Relaxed surfaces of Cu5S3 (C2/m)

Miller indices refer to the conventional cell with roughly a = 6.5 Å, b = 3.8 Å, c = 10.3 Å, beta = 106.9°. A slab's termination, or an adsorbate's site, needn't be the most stable one. Unless it was free, the lattice is the bulk crystal's, which may come from another functional.

A (001) slab (5 Cu and 3 S atoms), relaxed in r2SCAN with the first 2 atoms held:
8
Lattice="3.8158 0 0 -1.8605 3.3315 0 0 0 21.9169" pbc="T T F"
S 2.905 0.534 11.017
Cu 1.001 1.652 11.238
S -1.236 2.965 7.107
Cu 0.663 1.851 7.296
Cu 3.776 0.023 9.111
Cu 3.777 0.023 12.957
Cu 0.671 1.846 14.74
S -1.229 2.961 14.96

A (001) slab with H added as an adsorbate (15 Cu, 1 H and 9 S atoms), relaxed in r2SCAN with the first 15 atoms held:
25
Lattice="-5.6763 3.3315 0 -0.0948 -6.6631 0 0 0 21.9169" pbc="T T F"
S -1.324 -3.702 5.707
S -3.185 -0.37 5.707
S -5.045 2.961 5.707
Cu -5.1 -1.486 5.927
Cu -1.284 -1.486 5.927
Cu -3.144 1.846 5.927
Cu -1.994 -3.309 7.71
Cu -3.855 0.023 7.71
Cu -0.039 0.023 7.71
Cu -4.77 -1.68 9.429
Cu -0.954 -1.68 9.429
Cu -2.814 1.652 9.429
S -2.866 -2.797 9.65
S -4.726 0.534 9.65
S -0.91 0.534 9.65
Cu -5.54 -3.326 11.41
Cu -3.708 -0.205 11.41
Cu -3.025 -2.704 11.9
Cu -0.957 -1.61 12.992
Cu -2.877 1.62 12.992
S -1.075 -3.848 13.31
Cu -4.83 -1.644 13.299
S -4.815 -3.876 13.378
S -2.874 -0.57 13.378
H -1.374 -3.673 14.615

A (001) slab with H added as an adsorbate (15 Cu, 1 H and 9 S atoms), relaxed in r2SCAN with the first 15 atoms held:
25
Lattice="-5.6763 3.3315 0 -0.0948 -6.6631 0 0 0 21.9169" pbc="T T F"
S -1.331 -3.698 5.857
S -3.191 -0.367 5.857
S -5.052 2.965 5.857
Cu -5.108 -1.481 6.046
Cu -1.292 -1.481 6.046
Cu -3.153 1.851 6.046
Cu -1.995 -3.308 7.861
Cu -3.855 0.023 7.861
Cu -0.04 0.023 7.861
S -2.866 -2.797 9.767
S -4.726 0.534 9.767
S -0.91 0.534 9.767
Cu -4.77 -1.68 9.988
Cu -0.954 -1.68 9.988
Cu -2.814 1.652 9.988
Cu -5.623 -3.355 11.609
Cu -3.723 -0.118 11.609
Cu -3.077 -2.673 12.015
Cu -0.995 -1.624 13.152
Cu -2.883 1.661 13.152
S -1.084 -3.843 13.531
Cu -4.842 -1.638 13.454
S -4.844 -3.87 13.562
S -2.894 -0.547 13.562
H -1.362 -3.68 14.841

A (001) slab (15 Cu and 9 S atoms), relaxed in r2SCAN with the first 15 atoms held:
24
Lattice="-5.6763 3.3315 0 -0.0948 -6.6631 0 0 0 21.9169" pbc="T T F"
S -1.324 -3.702 5.707
S -3.185 -0.37 5.707
S -5.045 2.961 5.707
Cu -5.1 -1.486 5.927
Cu -1.284 -1.486 5.927
Cu -3.144 1.846 5.927
Cu -1.994 -3.309 7.71
Cu -3.855 0.023 7.71
Cu -0.039 0.023 7.71
Cu -4.77 -1.68 9.429
Cu -0.954 -1.68 9.429
Cu -2.814 1.652 9.429
S -2.866 -2.797 9.65
S -4.726 0.534 9.65
S -0.91 0.534 9.65
Cu -5.594 -3.345 11.45
Cu -3.718 -0.149 11.45
Cu -2.764 -2.857 11.904
S -1.08 -3.845 13.232
Cu -4.855 -1.63 13.184
Cu -0.951 -1.646 13.193
Cu -2.842 1.633 13.193
S -4.817 -3.863 13.403
S -2.886 -0.574 13.403
